Relaxed surfaces of Co2FeSi (Fm-3m)

Miller indices refer to the conventional cell with roughly a = 5.6 Å. A slab's termination, or an adsorbate's site, needn't be the most stable one. Unless it was free, the lattice is the bulk crystal's, which may come from another functional.

A (110) slab with N added as an adsorbate (Co16Fe8NSi8, net moment 39.5 μB), relaxed in RPBE with the first 16 atoms held:
33
Lattice="4.0116 5.6733 0 -4.0116 5.6733 0 0 0 20.1574" pbc="T T F"
Fe 0 0 5.783
Si 0 2.837 5.804
Fe 0 5.673 5.783
Si 0 8.51 5.804
Co -2.006 4.212 5.926
Co 2.006 4.212 5.926
Co -2.006 7.134 5.926
Co 2.006 7.134 5.926
Co 0 1.419 7.834
Fe -2.006 2.837 7.844
Fe 2.006 2.837 7.844
Co 0 4.254 7.834
Si -2.006 5.673 7.795
Si 2.006 5.673 7.795
Co 0 7.093 7.834
Co 0 9.927 7.834
Si 0 2.837 9.81
Fe 0 5.718 9.81
Si 0 8.51 9.838
Fe 0 11.302 9.81
Co -1.968 4.237 9.852
Co 1.968 4.237 9.852
Co -2.044 7.109 9.852
Co 2.044 7.109 9.852
Co 0 7.154 11.713
Co 0 9.866 11.713
Co 0 1.206 11.818
Co 0 4.468 11.818
Si -2.006 5.673 11.829
Si 2.006 5.673 11.829
Fe -1.929 2.837 12
Fe 1.929 2.837 12
N 0 2.837 12.558
